Relaxed point defects in KSiTe (Fm-3)

Each is one defect in a periodic cell, named by the atoms that it adds and removes. Nearby atoms may have rearranged, and its site needn't be the most stable one. Unless it was free, the lattice is the bulk crystal's, which may come from another functional.

One Si vacancy (K20Si19Te20, charge +4), relaxed in r2SCAN+rVV10:
59
Lattice="-10.0091 0 10.0091 0 10.0091 10.0091 -10.0091 10.0091 0" pbc="T T T"
Si -2.072 1.997 1.89
Si -8.062 8.053 1.977
Si -10.032 8.647 3.19
Te -10.029 11.256 3.284
Te -6.687 6.607 3.438
Te -3.28 3.391 3.535
K -13.154 9.932 4.751
K -6.953 9.958 4.785
Te -10.032 8.18 5.621
Te -3.153 6.604 6.511
Te -6.75 3.4 6.552
K -13.188 6.902 6.912
K -6.767 6.888 6.904
K -13.264 13.144 7.005
K -6.585 13.23 6.991
K -9.959 5.004 7.176
K -9.95 15.075 7.222
Te -5.504 10.024 8.003
Si -8.033 1.975 8.124
Si -1.943 8.055 8.129
Te -14.485 10.009 8.069
Si -3.158 10.013 8.825
Si -16.847 10.018 8.855
Si -11.216 3.209 10.031
Si -8.803 3.215 10.024
Te -12.089 5.533 10.029
Te -7.943 5.545 10.041
K -15.295 7.006 10.022
K -4.721 6.995 9.993
K -15.275 13.047 10.018
K -4.752 13.035 10.029
Te -12.054 14.49 10.049
Te -7.944 14.5 10.056
Si -11.216 16.839 10.06
Si -8.797 16.843 10.053
Si -3.184 9.991 11.231
Si -16.862 9.999 11.26
Si -17.984 12.007 11.903
Te -5.533 10.037 12.028
Si -11.995 18.047 11.982
Te -14.54 10.045 12.108
K -10.058 5.011 12.882
K -10.05 15.138 13.031
K -13.253 6.922 13.072
K -6.841 6.96 13.07
K -6.8 13.136 13.103
K -13.318 13.165 13.087
Te -13.416 16.633 13.432
Te -16.845 13.446 13.562
Te -9.986 8.589 14.529
Te -10 11.443 14.525
K -13.218 10.013 15.35
K -6.742 10.029 15.374
Te -13.119 13.433 16.515
Te -16.75 16.665 16.541
Si -9.99 8.842 17.095
Si -9.988 11.186 17.088
Si -11.945 11.965 18.135
Si -18.039 18.059 18.142

One Si vacancy (K20Si19Te20, charge -2), relaxed in r2SCAN+rVV10:
59
Lattice="-10.0091 0 10.0091 0 10.0091 10.0091 -10.0091 10.0091 0" pbc="T T T"
Si -1.657 1.878 1.818
Si -8.16 7.868 1.97
Si -9.596 10.925 2.759
Si -10.043 8.612 3.162
Te -3.005 3.256 3.446
Te -6.59 6.514 3.358
K -12.878 9.958 4.744
K -7.101 9.696 4.98
Te -9.528 12.016 5.071
Te -10.12 7.857 5.562
Te -6.58 3.347 6.611
Te -3.375 6.578 6.612
K -13.346 6.724 6.741
K -6.847 6.781 6.81
K -6.759 13.183 6.859
K -9.994 15.204 6.891
K -10.052 4.707 7.02
K -13.185 13.05 6.972
Te -5.503 9.979 8.022
Si -8.149 2.068 8.088
Si -1.953 8.03 8.064
Te -14.656 10.054 8.293
Si -3.12 9.989 8.799
Si -17.107 10.127 8.999
Te -8.077 5.8 9.812
Si -11.132 3.206 9.912
Si -8.755 3.319 10.033
Te -12.205 5.494 9.952
K -4.771 7.016 9.996
K -15.374 7.106 10.045
K -4.661 12.99 10.008
Te -12.105 14.445 9.957
Te -7.965 14.413 9.952
Si -11.239 16.808 9.989
Si -8.85 16.766 9.993
K -15.56 13.237 10.383
Si -3.008 10.008 11.19
Si -17.496 10.099 11.436
Si -11.952 18.023 11.914
Te -5.364 10.149 12.091
Te -15.13 10.305 12.342
K -9.536 4.688 12.889
K -7.033 7.291 12.943
K -10.071 15.2 12.961
K -13.088 6.728 13.138
K -13.061 13.08 13.096
K -6.745 13.136 13.16
Te -13.57 16.563 13.25
Te -16.135 14.235 13.738
Te -10.07 7.95 14.522
Te -9.952 12.012 14.451
K -13.058 9.965 15.249
K -6.96 10.037 15.413
Te -13.383 13.27 16.544
Te -16.766 16.73 16.615
Si -10.009 11.213 16.833
Si -10.04 8.817 16.882
Si -11.926 11.921 18.053
Si -18.151 18.133 18.168

One Si vacancy (K20Si19Te20, charge -1, atomic moments summing to 0.5 μB), relaxed in r2SCAN+rVV10:
59
Lattice="-10.0091 0 10.0091 0 10.0091 10.0091 -10.0091 10.0091 0" pbc="T T T"
Si -1.663 1.877 1.828
Si -8.166 7.863 1.964
Si -9.584 10.928 2.72
Si -10.053 8.613 3.168
Te -6.616 6.507 3.359
Te -2.988 3.251 3.47
K -12.894 9.973 4.774
K -7.071 9.657 5.005
Te -9.405 12.049 4.976
Te -10.116 7.89 5.572
Te -6.565 3.34 6.618
Te -3.387 6.579 6.641
K -13.303 6.787 6.832
K -6.847 6.776 6.831
K -6.705 13.228 6.786
K -9.998 15.199 6.876
K -10.039 4.714 6.979
K -13.168 13.051 6.999
Te -5.505 9.995 8.044
Si -8.13 2.045 8.074
Si -1.961 8.035 8.076
Te -14.647 10.029 8.298
Si -3.13 9.993 8.811
Si -17.09 10.104 8.988
Te -8.08 5.755 9.819
Si -11.16 3.213 9.925
Te -7.974 14.404 9.926
Si -8.793 3.326 9.965
Te -12.198 5.503 9.989
K -4.78 6.995 10.034
K -4.678 12.998 10.018
Te -12.098 14.451 9.987
Si -11.249 16.805 10
Si -8.849 16.751 9.985
K -15.379 7.076 10.053
K -15.53 13.157 10.262
Si -3.03 10.007 11.207
Si -17.467 10.079 11.425
Si -11.986 18.004 11.943
Te -5.366 10.152 12.107
Te -15.132 10.304 12.351
K -9.65 4.747 12.847
K -7.065 7.324 12.971
K -10.06 15.188 12.965
K -13.068 13.077 13.104
K -13.117 6.748 13.159
K -6.743 13.134 13.163
Te -13.542 16.592 13.343
Te -16.206 14.187 13.528
Te -10.092 7.951 14.532
Te -9.951 12.009 14.471
K -13.061 9.983 15.264
K -6.948 10.042 15.409
Te -13.349 13.316 16.561
Te -16.737 16.737 16.619
Si -10.009 11.206 16.844
Si -10.046 8.809 16.883
Si -11.932 11.927 18.061
Si -18.146 18.112 18.151

One interstitial Si atom (K20Si21Te20, charge +2), relaxed in r2SCAN+rVV10:
61
Lattice="-10.0091 0 10.0091 0 10.0091 10.0091 -10.0091 10.0091 0" pbc="T T T"
Si -1.984 1.956 1.945
Si -8.056 8.063 1.957
Si -10.026 8.841 3.035
Si -10.023 11.189 3.026
Te -3.301 3.368 3.508
Te -6.781 6.618 3.529
K -13.305 10.011 4.725
K -6.803 10.01 4.725
Te -10.04 8.094 5.511
Te -10.027 11.971 5.488
Te -6.6 3.374 6.675
Te -3.349 6.609 6.681
K -9.981 4.709 7.038
K -13.191 6.869 7.032
K -6.79 6.852 7.015
K -13.198 13.157 7.022
K -6.776 13.181 7.002
Si -10.041 10.046 7.104
K -9.98 15.317 7.05
Te -5.5 10.011 7.969
Si -8.048 1.945 8.103
Si -1.932 8.069 8.107
Te -14.478 10.013 8.053
Si -16.85 10.009 8.847
Si -3.153 10.009 8.823
Si -11.215 3.167 10.037
Si -8.801 3.169 10.027
K -4.738 13.009 10.049
Si -11.215 16.851 10.044
Si -8.801 16.85 10.035
Te -12.07 5.51 10.072
Te -7.96 5.519 10.071
K -15.283 7.001 10.099
K -4.735 7.001 10.054
K -15.286 13.017 10.087
Te -12.064 14.504 10.069
Te -7.956 14.503 10.067
Si -3.189 10.007 11.228
Si -16.843 10.008 11.254
Te -5.551 10.004 12.027
Si -18.061 11.957 11.956
Si -11.991 18.062 11.964
Te -14.507 10.001 12.109
K -10.025 4.921 12.897
K -10.03 15.093 12.9
K -13.204 6.878 13.224
K -6.834 6.883 13.213
K -13.192 13.127 13.218
K -6.845 13.121 13.203
Te -16.779 13.397 13.525
Te -13.298 16.641 13.531
Te -9.978 7.963 14.565
Te -9.983 12.039 14.56
K -12.919 10.007 15.298
K -7.048 10.008 15.322
Te -13.345 13.41 16.68
Te -16.61 16.647 16.69
Si -9.994 8.803 16.913
Si -9.992 11.209 16.911
Si -11.937 11.946 18.113
Si -18.058 18.074 18.119

One interstitial Si atom (K20Si21Te20, charge +4), loosely relaxed in r2SCAN+rVV10:
61
Lattice="-10.0091 0 10.0091 0 10.0091 10.0091 -10.0091 10.0091 0" pbc="T T T"
Si -2.052 1.981 1.915
Si -8.102 8.076 1.954
Si -10.157 11.181 3.144
Te -6.643 6.493 3.161
Si -10.068 8.789 3.17
Te -3.51 3.418 3.319
K -13.107 9.971 4.648
K -7.047 10.161 4.69
Te -10.007 12.11 5.435
Te -10.075 8.008 5.53
K -6.852 6.976 6.621
Te -6.63 3.524 6.746
Te -3.373 6.484 6.721
K -13.185 6.82 6.714
K -13.113 13.04 6.729
K -10.018 15.363 6.769
K -10.079 4.705 6.936
K -7.158 12.88 7.271
Te -14.492 9.962 7.88
Te -5.52 9.973 7.874
Si -8.054 1.917 7.975
Si -1.987 8.092 8.008
Si -16.833 10.008 8.743
Si -3.196 10.018 8.756
K -14.928 12.823 9.809
Si -9.009 2.899 9.877
K -4.949 7.204 9.917
Si -11.335 3.178 9.972
Te -11.822 5.619 9.96
K -15.001 7.188 9.998
K -4.759 13.05 9.97
Te -11.489 14.512 10.025
Si -11.228 17.078 9.986
Si -8.891 17.073 9.994
Te -8.644 14.512 10.052
Te -7.822 5.127 10.501
Si -16.872 9.942 11.152
Si -3.23 10.044 11.169
Si -18.351 11.669 11.738
Si -12.009 18.137 11.927
Te -5.597 10.059 11.961
Te -14.583 10.105 12.102
Si -17.217 13.548 12.334
K -10.339 4.805 13.138
K -12.889 12.999 13.089
Te -13.47 16.508 13.111
K -13.194 6.948 13.184
K -6.93 13.075 13.2
K -10.042 15.356 13.277
K -6.875 7.143 13.358
Te -15.977 13.907 14.271
Te -10.025 8.012 14.471
Te -9.964 12.046 14.494
K -13.02 9.996 15.267
K -7.007 10.096 15.279
Te -13.426 13.369 16.622
Si -10.032 8.812 16.826
Si -10.029 11.211 16.83
Te -16.653 16.459 16.9
Si -11.984 11.945 18.044
Si -18.098 18.113 18.055

One interstitial Si atom (K20Si21Te20, charge -4), loosely relaxed in r2SCAN+rVV10:
61
Lattice="-10.0091 0 10.0091 0 10.0091 10.0091 -10.0091 10.0091 0" pbc="T T T"
Si -1.926 1.871 1.858
Si -8.163 8.097 1.879
Si -10.05 8.884 2.946
Si -10.017 11.212 3.066
Te -3.399 3.402 3.288
Te -6.761 6.627 3.423
K -12.716 9.901 4.775
K -7.3 9.897 4.825
Te -10.01 12.16 5.427
Te -10.091 8.054 6.487
Te -6.569 3.28 6.636
Te -3.351 6.616 6.624
K -13.265 6.756 6.746
K -13.088 13.109 6.791
K -6.881 6.777 6.916
K -6.866 13.12 6.86
K -9.988 15.301 6.977
K -10.108 4.759 7.317
Te -5.534 9.956 7.914
Si -8.128 1.863 8.088
Si -1.926 8.082 8.071
Te -13.559 9.93 8.076
Si -11.172 8.815 8.835
Si -3.178 9.999 8.789
Si -17.059 9.987 8.875
Te -11.985 6.453 9.927
K -15.276 7.31 9.926
K -15.209 12.743 9.905
Si -11.131 2.913 9.982
Si -8.804 3.071 10.001
Te -7.866 5.442 10.021
K -4.72 6.981 9.999
K -4.56 13.229 9.959
Te -12.066 14.469 9.977
Te -7.949 14.453 10.01
Si -11.21 16.843 9.995
Si -8.821 16.823 10.001
Si -16.958 10.008 11.214
Si -3.217 10.011 11.18
Si -11.933 18.139 11.851
Te -5.593 10.017 12.029
Si -18.078 11.955 11.951
Te -14.612 10.021 12.191
K -10.137 4.822 12.73
K -13.254 6.914 13.125
K -6.911 6.864 13.139
K -13.181 13.155 13.118
K -6.873 13.154 13.148
K -10.076 15.451 13.203
Te -13.423 16.651 13.312
Te -16.664 13.413 13.392
Te -9.993 12.077 14.44
Te -10.032 7.957 14.467
K -12.995 10.019 15.273
K -6.781 9.972 15.443
Te -13.365 13.343 16.619
Te -16.685 16.637 16.638
Si -10.015 8.812 16.837
Si -10.006 11.2 16.805
Si -11.895 11.859 18.088
Si -18.162 18.11 18.134

One interstitial Si atom (K20Si21Te20, charge +1, atomic moments summing to 0.4 μB), relaxed in r2SCAN+rVV10:
61
Lattice="-10.0091 0 10.0091 0 10.0091 10.0091 -10.0091 10.0091 0" pbc="T T T"
Si -1.971 1.946 1.969
Si -8.059 8.072 1.956
Si -10.018 8.835 3.068
Si -10.015 11.183 3.071
Te -3.329 3.374 3.493
Te -6.714 6.627 3.47
K -13.207 10.004 4.747
K -6.746 10.013 4.69
Te -10.146 8.09 5.544
Te -10.142 11.926 5.55
Te -6.634 3.387 6.682
Te -3.377 6.619 6.676
K -13.21 6.863 6.997
K -6.872 6.898 6.961
K -13.202 13.144 7.006
K -6.872 13.122 6.965
K -10.016 4.738 7.066
Si -9.25 10.006 7.05
K -10.014 15.282 7.059
Te -14.513 10.008 8.025
Te -5.523 10.008 8.023
Si -8.074 1.947 8.11
Si -1.949 8.069 8.113
Si -16.873 10.01 8.841
Si -3.156 10.007 8.85
Si -8.811 3.165 10.041
Si -11.222 16.86 10.049
Si -8.81 16.857 10.038
Si -11.223 3.157 10.052
Te -12.077 5.503 10.067
Te -7.977 5.521 10.056
K -15.293 7.004 10.07
K -4.75 7.009 10.054
K -15.295 13.021 10.077
K -4.751 13.005 10.059
Te -12.067 14.509 10.066
Te -7.967 14.505 10.055
Si -16.847 10.012 11.246
Si -3.185 10.009 11.253
Si -18.066 11.951 11.969
Si -11.982 18.07 11.977
Te -14.48 10.013 12.051
Te -5.546 10.01 12.071
K -10.017 4.843 12.947
K -10.015 15.178 12.945
K -13.18 6.879 13.202
K -6.867 6.893 13.192
K -13.179 13.141 13.206
K -6.858 13.136 13.202
Te -16.728 13.403 13.484
Te -13.346 16.642 13.495
Te -10.01 7.967 14.557
Te -10.009 12.063 14.565
K -12.946 10.009 15.311
K -7.052 10.015 15.323
Te -13.39 13.392 16.691
Te -16.647 16.636 16.68
Si -10.018 8.806 16.911
Si -10.016 11.215 16.914
Si -11.956 11.945 18.127
Si -18.083 18.074 18.115

One interstitial Te atom (K20Si20Te21, charge +2), loosely relaxed in r2SCAN+rVV10:
61
Lattice="-10.0091 0 10.0091 0 10.0091 10.0091 -10.0091 10.0091 0" pbc="T T T"
Si -8.096 8.079 1.918
Si -1.996 1.945 1.98
Si -10.038 8.818 3.055
Si -10.039 11.17 3.066
Te -3.355 3.351 3.51
Te -6.934 6.6 3.584
K -13.57 9.994 4.635
K -6.665 9.997 4.739
Te -9.56 8.008 5.447
Te -9.562 11.99 5.458
Te -6.593 3.359 6.657
Te -3.319 6.579 6.678
Te -10.972 9.995 6.926
K -9.968 4.719 7.044
K -13.12 6.88 6.959
K -13.113 13.104 6.962
K -9.963 15.275 7.031
K -6.694 6.818 7.095
K -6.694 13.18 7.099
Te -14.564 10.001 7.985
Te -5.459 9.993 7.959
Si -8.063 1.944 8.086
Si -1.926 8.053 8.112
Si -16.903 9.997 8.841
Si -3.134 9.994 8.83
Si -8.813 3.148 10.025
K -15.273 7.018 10.014
K -15.273 12.981 10.02
Si -8.809 16.841 10.019
Si -11.225 3.155 10.055
Te -12.066 5.508 10.061
Te -7.942 5.481 10.087
K -4.714 6.981 10.075
K -4.716 13.007 10.077
Te -12.052 14.477 10.052
Te -7.931 14.513 10.088
Si -11.22 16.834 10.051
Si -16.844 9.998 11.242
Si -3.198 9.994 11.233
Te -5.607 9.992 11.935
Si -18.109 11.911 11.934
Si -12.007 18.04 11.988
Te -14.487 9.996 12.059
K -10.126 4.888 12.931
K -10.113 15.1 12.923
K -13.283 6.849 13.229
K -6.904 6.905 13.181
K -13.27 13.138 13.227
K -6.9 13.095 13.187
Te -13.371 16.631 13.512
Te -16.956 13.396 13.603
Te -10.028 7.953 14.55
Te -10.024 12.047 14.558
K -12.902 9.995 15.298
K -7.119 10 15.274
Te -13.334 13.407 16.692
Te -16.608 16.639 16.657
Si -10.006 8.791 16.899
Si -10.004 11.203 16.904
Si -11.935 11.936 18.126
Si -18.073 18.052 18.093

One interstitial Te atom (K20Si20Te21, charge +4), loosely relaxed in r2SCAN+rVV10:
61
Lattice="-10.0091 0 10.0091 0 10.0091 10.0091 -10.0091 10.0091 0" pbc="T T T"
Si -8.11 8.074 1.932
Si -1.994 1.952 1.983
Si -10.045 8.818 3.077
Si -10.042 11.173 3.075
Te -3.365 3.359 3.5
Te -6.976 6.558 3.579
K -13.402 9.996 4.609
K -6.742 9.991 4.73
Te -9.562 8.023 5.476
Te -9.566 11.98 5.472
Te -6.737 3.358 6.539
Te -3.08 6.569 6.491
K -13.18 6.9 6.927
K -13.182 13.102 6.928
K -6.553 6.788 7.032
Te -10.93 10.001 7.003
K -6.562 13.197 7.038
K -9.945 4.93 7.247
K -9.932 15.067 7.248
Te -14.542 10.009 8.006
Te -5.484 9.99 7.973
Si -8.046 1.962 8.127
Si -1.94 8.037 8.145
Si -3.154 9.994 8.828
Si -16.885 9.995 8.854
Si -8.811 3.176 10.05
Te -12.094 5.522 10.044
K -15.306 7.014 9.966
K -15.308 12.982 9.974
Te -12.093 14.467 10.041
Si -8.812 16.817 10.048
Si -11.23 3.178 10.07
Te -7.928 5.506 10.082
K -4.71 6.991 10.083
K -4.71 13.001 10.074
Te -7.92 14.493 10.085
Si -11.231 16.812 10.073
Si -3.187 9.996 11.231
Si -16.858 9.996 11.254
Si -18.114 11.92 11.946
Te -5.583 9.996 11.95
Si -12.006 18.038 11.996
Te -14.503 9.994 12.06
K -10.16 15.021 12.95
K -10.159 4.967 12.952
K -13.457 6.822 13.092
K -6.877 6.938 13.101
K -6.857 13.059 13.095
K -13.438 13.161 13.096
Te -13.382 16.628 13.504
Te -16.966 13.432 13.587
Te -10.057 8.559 14.527
Te -9.987 11.42 14.529
K -13.168 10.007 15.352
K -6.822 9.986 15.355
Te -13.11 13.421 16.514
Te -16.74 16.635 16.551
Si -10.001 8.821 17.092
Si -9.994 11.166 17.093
Si -11.947 11.952 18.149
Si -18.055 18.028 18.132

One interstitial Te atom (K20Si20Te21, charge +1, atomic moments summing to 0.3 μB), loosely relaxed in r2SCAN+rVV10:
61
Lattice="-10.0091 0 10.0091 0 10.0091 10.0091 -10.0091 10.0091 0" pbc="T T T"
Si -8.106 8.086 1.923
Si -1.991 1.929 1.972
Si -10.042 8.835 3.018
Si -10.041 11.153 3.019
Te -3.37 3.354 3.5
Te -6.913 6.592 3.584
K -13.539 9.994 4.617
K -6.709 9.997 4.73
Te -9.554 7.971 5.456
Te -9.562 12.013 5.463
Te -6.596 3.355 6.658
Te -3.31 6.581 6.674
K -13.113 6.889 6.943
Te -10.973 9.989 6.915
K -13.104 13.096 6.946
K -9.963 4.725 7.06
K -6.691 6.814 7.091
K -6.694 13.181 7.093
K -9.959 15.269 7.053
Te -5.45 9.991 7.944
Te -14.557 9.997 7.976
Si -8.068 1.937 8.1
Si -1.92 8.056 8.12
Si -3.128 9.993 8.836
Si -16.904 9.997 8.851
Si -8.818 3.138 10.034
K -15.277 7.032 10.023
K -15.28 12.965 10.03
Te -12.058 14.473 10.048
Si -8.817 16.855 10.03
Si -11.223 3.146 10.061
Te -12.07 5.51 10.057
Te -7.936 5.48 10.089
K -4.71 6.989 10.08
K -4.713 13.002 10.082
Te -7.929 14.517 10.086
Si -11.221 16.842 10.057
Si -16.861 9.997 11.245
Si -3.198 9.995 11.234
Te -5.625 9.992 11.938
Si -18.116 11.907 11.937
Si -12 18.059 11.978
Te -14.489 9.997 12.068
K -10.127 4.852 12.938
K -10.12 15.138 12.931
K -13.291 6.839 13.227
K -6.9 6.899 13.184
K -6.897 13.101 13.188
K -13.289 13.151 13.228
Te -13.384 16.634 13.502
Te -16.928 13.408 13.598
Te -10.024 7.948 14.551
Te -10.022 12.054 14.556
K -12.902 9.995 15.302
K -7.114 9.998 15.283
Te -13.323 13.407 16.692
Te -16.612 16.644 16.658
Si -10.004 8.793 16.907
Si -10.002 11.202 16.909
Si -11.928 11.932 18.133
Si -18.079 18.058 18.108

One interstitial Te atom (K20Si20Te21, charge +5, atomic moments summing to 0.6 μB), loosely relaxed in r2SCAN+rVV10:
61
Lattice="-10.0091 0 10.0091 0 10.0091 10.0091 -10.0091 10.0091 0" pbc="T T T"
Si -8.1 8.073 1.94
Si -1.974 1.974 1.987
Si -10.035 8.818 3.082
Si -10.033 11.176 3.082
Te -3.43 3.316 3.481
Te -6.983 6.558 3.6
K -13.43 9.993 4.586
K -6.741 9.999 4.78
Te -9.577 8.019 5.479
Te -9.582 11.975 5.481
Te -6.738 3.352 6.522
Te -3.166 6.6 6.518
K -13.175 6.891 6.917
K -13.172 13.101 6.922
Te -10.959 9.994 6.993
K -6.615 6.778 7.057
K -6.622 13.205 7.06
K -9.954 4.903 7.227
K -9.946 15.091 7.226
Te -14.537 9.999 7.992
Si -8.032 1.959 8.124
Si -1.922 8.018 8.13
Te -5.525 9.99 8.293
Si -3.056 9.994 8.841
Si -16.874 9.995 8.861
Si -8.798 3.167 10.048
Te -12.054 5.546 10.043
K -15.285 7.051 9.969
K -15.286 12.947 9.981
Te -12.048 14.445 10.046
Si -8.798 16.827 10.045
Si -11.213 3.194 10.068
Te -7.921 5.492 10.077
K -4.657 6.82 10.06
K -4.658 13.167 10.056
Te -7.915 14.504 10.08
Si -11.213 16.799 10.068
Si -3.065 9.996 11.205
Si -16.852 9.997 11.267
Te -5.572 9.996 11.652
Si -18.105 11.923 11.954
Si -11.986 18.016 11.999
Te -14.506 9.995 12.093
K -10.176 4.946 12.964
K -10.174 15.042 12.96
K -13.468 6.807 13.101
K -6.932 6.94 13.071
K -6.907 13.06 13.071
K -13.46 13.183 13.106
Te -13.451 16.671 13.482
Te -16.987 13.439 13.611
Te -10.036 8.569 14.509
Te -9.982 11.418 14.512
K -13.161 10.003 15.366
K -6.835 9.99 15.366
Te -13.191 13.388 16.545
Te -16.739 16.639 16.533
Si -9.986 8.821 17.079
Si -9.979 11.169 17.08
Si -11.928 11.972 18.139
Si -18.042 18.032 18.127

K in place of one Si atom (K21Si19Te20, charge +1), relaxed in r2SCAN+rVV10:
60
Lattice="-10.0091 0 10.0091 0 10.0091 10.0091 -10.0091 10.0091 0" pbc="T T T"
Si -1.366 1.99 1.598
Si -8.125 8.047 1.982
Si -10.03 7.989 3.333
Te -6.557 6.671 3.368
Te -2.568 3.266 3.463
K -10.039 11.446 4.457
K -13.217 9.918 4.816
K -6.893 9.935 4.851
Te -10.013 8.321 5.812
Te -6.481 3.349 6.484
Te -3.317 6.571 6.631
K -9.969 4.8 6.679
K -13.227 6.893 6.798
K -6.75 6.891 6.816
K -9.974 15.153 6.888
K -6.906 13.05 6.97
K -12.971 12.96 7.064
Te -9.829 10.843 7.558
Si -8.029 1.979 7.867
Si -1.906 8.057 8.048
Te -5.443 10.02 8.039
Te -14.553 9.994 8.093
Si -3.051 10.036 8.75
Si -16.957 10.036 8.773
Si -11.198 3.342 9.665
Si -8.825 3.336 9.654
Te -12.182 5.625 9.795
Te -7.869 5.631 9.795
K -4.647 13.066 9.922
K -15.339 7.129 10.029
K -4.689 7.132 10
K -15.382 13.082 9.956
Te -12.105 14.533 10.009
Te -7.91 14.523 9.976
Si -11.209 16.866 10.018
Si -8.807 16.858 10.002
Si -17.199 10.097 11.187
Si -2.851 10.1 11.162
Si -18.698 11.989 11.598
Te -5.207 10.263 12.039
Si -11.931 18.058 11.991
Te -14.87 10.282 12.116
K -10.046 5.348 12.411
K -9.988 14.849 12.697
K -13.16 6.874 13.136
K -6.919 6.9 13.099
K -6.619 13.243 13.09
K -13.362 13.254 13.089
Te -17.527 13.302 13.448
Te -13.533 16.694 13.352
Te -9.983 11.96 14.354
Te -10.01 7.951 14.498
K -12.981 9.976 15.193
K -7.013 9.976 15.197
Te -13.437 13.381 16.471
Te -16.653 16.629 16.614
Si -9.988 11.211 16.723
Si -10.002 8.803 16.833
Si -11.944 11.974 17.879
Si -18.095 18.065 18.053

K in place of one Si atom (K21Si19Te20, charge +3), relaxed in r2SCAN+rVV10:
60
Lattice="-10.0091 0 10.0091 0 10.0091 10.0091 -10.0091 10.0091 0" pbc="T T T"
K -10.023 10.015 0.046
Si -2.091 2.025 1.94
Si -8.04 8.056 2.016
Si -10.023 8.657 3.248
Te -10.019 11.282 3.353
Te -6.666 6.622 3.477
Te -3.299 3.39 3.594
K -13.278 9.932 4.788
K -6.821 9.95 4.804
Te -10.023 8.194 5.674
Te -6.588 3.413 6.699
Te -3.368 6.613 6.691
K -9.984 4.808 7.002
K -13.116 6.915 6.985
K -6.877 6.906 6.974
K -13.148 13.128 7.076
K -6.783 13.177 7.063
K -9.977 15.328 7.064
Te -5.502 10.024 8.032
Si -8.035 1.985 8.106
Si -1.953 8.065 8.112
Te -14.485 10.022 8.089
Si -3.167 10.026 8.841
Si -16.839 10.027 8.861
Si -8.79 3.222 10.037
K -4.751 7.003 10.043
Si -11.219 3.215 10.051
Te -12.055 5.538 10.086
Te -7.97 5.553 10.076
K -15.264 7.008 10.064
K -15.231 13.072 10.075
K -4.788 13.068 10.065
Te -12.028 14.51 10.099
Te -7.974 14.518 10.09
Si -11.222 16.855 10.074
Si -8.79 16.858 10.062
Si -16.822 10.011 11.288
Si -3.209 10.006 11.269
Si -17.95 12.031 11.945
Si -12.003 18.05 12.027
Te -5.555 10.048 12.054
Te -14.498 10.053 12.119
K -10.027 4.963 12.929
K -10.028 15.18 13.039
K -13.164 6.93 13.219
K -6.893 6.952 13.196
K -6.861 13.15 13.223
K -13.181 13.156 13.235
Te -13.413 16.638 13.476
Te -16.793 13.438 13.602
Te -9.997 8.013 14.573
Te -9.997 12.061 14.566
K -12.947 10.031 15.32
K -7.036 10.039 15.333
Te -13.363 13.442 16.707
Te -16.599 16.662 16.686
Si -10 8.818 16.915
Si -9.995 11.25 16.906
Si -11.954 11.984 18.119
Si -18.044 18.072 18.12

K in place of one Si atom (K21Si19Te20, charge -1), loosely relaxed in r2SCAN+rVV10:
60
Lattice="-10.0091 0 10.0091 0 10.0091 10.0091 -10.0091 10.0091 0" pbc="T T T"
Si -1.825 1.623 1.731
Si -8.184 8.263 1.77
Si -10.025 9.919 1.83
Te -2.967 3.162 3.494
Te -7.059 6.71 3.482
K -13.142 9.886 4.594
K -6.955 9.9 4.601
K -10.024 11.887 4.585
Te -10.046 9.01 6.268
Te -6.597 3.385 6.585
Te -3.381 6.539 6.599
K -13.059 6.947 6.942
K -9.973 4.82 6.975
K -6.961 6.987 6.974
K -13.106 13.028 7.038
K -6.822 13.085 6.986
K -9.982 15.184 7.084
Te -14.502 9.97 7.834
Te -5.483 10.004 7.78
Te -9.906 11.326 7.853
Si -8.058 1.898 7.96
Si -1.927 8.032 7.976
Si -16.846 9.969 8.678
Si -3.157 9.972 8.655
Si -11.205 3.047 9.937
Si -8.795 3.044 9.925
Si -8.799 16.884 9.949
Te -12.124 5.402 9.975
Te -7.885 5.405 9.974
K -15.334 7.009 9.989
K -4.682 7.015 9.966
K -15.316 12.915 10.003
K -4.694 12.901 9.985
Te -12.092 14.518 10.013
Te -7.931 14.515 10.003
Si -11.217 16.884 9.955
Si -3.318 9.952 11.035
Si -16.705 9.951 11.059
Si -18.198 11.636 11.735
Si -11.851 18.272 11.78
Te -5.679 9.974 11.906
Te -14.37 9.966 11.969
K -10.022 5.008 12.606
K -10.041 15.152 12.773
K -6.688 6.725 13.148
K -6.731 13.211 13.146
K -13.35 6.699 13.179
K -13.311 13.21 13.152
Te -13.065 16.722 13.445
Te -17.09 13.198 13.494
Te -9.992 7.893 14.424
Te -9.991 12.049 14.403
K -12.91 9.979 15.152
K -7.054 9.978 15.168
Te -13.334 13.419 16.586
Te -16.602 16.591 16.591
Si -10 8.759 16.77
Si -9.989 11.184 16.75
Si -11.921 11.901 17.973
Si -18.078 18.042 17.993

K in place of one Si atom (K21Si19Te20, charge -3), loosely relaxed in r2SCAN+rVV10:
60
Lattice="-10.0091 0 10.0091 0 10.0091 10.0091 -10.0091 10.0091 0" pbc="T T T"
Si -1.889 1.936 2.008
Si -8.044 8.039 1.972
Si -9.995 8.865 3.181
Si -9.988 11.249 3.268
Te -3.426 3.4 3.361
Te -6.657 6.572 3.464
K -7.035 10.316 4.61
K -12.962 10.024 4.704
Te -10.056 7.964 5.53
Te -10.187 11.994 5.719
K -10.422 4.747 6.433
Te -6.553 3.306 6.507
Te -3.369 6.584 6.645
K -13.309 6.747 6.818
K -13.163 13.121 6.842
K -6.979 6.795 6.906
K -10.007 15.245 7.02
K -7.067 12.96 7.197
Te -14.415 9.916 7.887
Si -8.028 1.916 8.035
Te -5.499 9.897 7.96
Si -1.938 8.045 8.08
Si -16.801 9.944 8.803
Si -3.136 9.978 8.812
Si -9.143 3.655 9.049
K -15.154 12.885 9.807
Si -11.173 3.145 10.021
Te -12.114 5.515 9.999
K -15.283 6.968 10.02
K -4.683 7.007 10.026
K -4.666 12.992 10.023
Te -12.046 14.473 10.024
Si -11.214 16.852 10.024
Si -8.833 16.886 10.045
Te -7.811 5.551 10.101
Te -7.973 14.511 10.101
Si -16.773 9.758 11.105
Si -3.111 10.016 11.21
K -17.725 12.645 11.682
Te -5.501 10.001 12.036
Si -11.904 18.093 11.959
Te -14.456 10.028 12.065
K -9.988 15.311 12.94
K -9.943 4.637 13.116
K -13.171 6.859 13.126
K -6.869 13.097 13.135
K -6.847 6.955 13.199
K -13.142 13.133 13.178
Te -13.383 16.628 13.351
Te -16.239 13.862 14.181
Te -10.033 7.905 14.507
Te -10.008 11.956 14.462
K -6.995 9.947 15.33
K -13.009 9.956 15.286
Te -13.508 13.213 16.662
Te -16.765 16.561 16.692
Si -10.023 8.779 16.874
Si -9.99 11.176 16.891
Si -11.916 11.909 18.121
Si -18.134 18.097 18.135
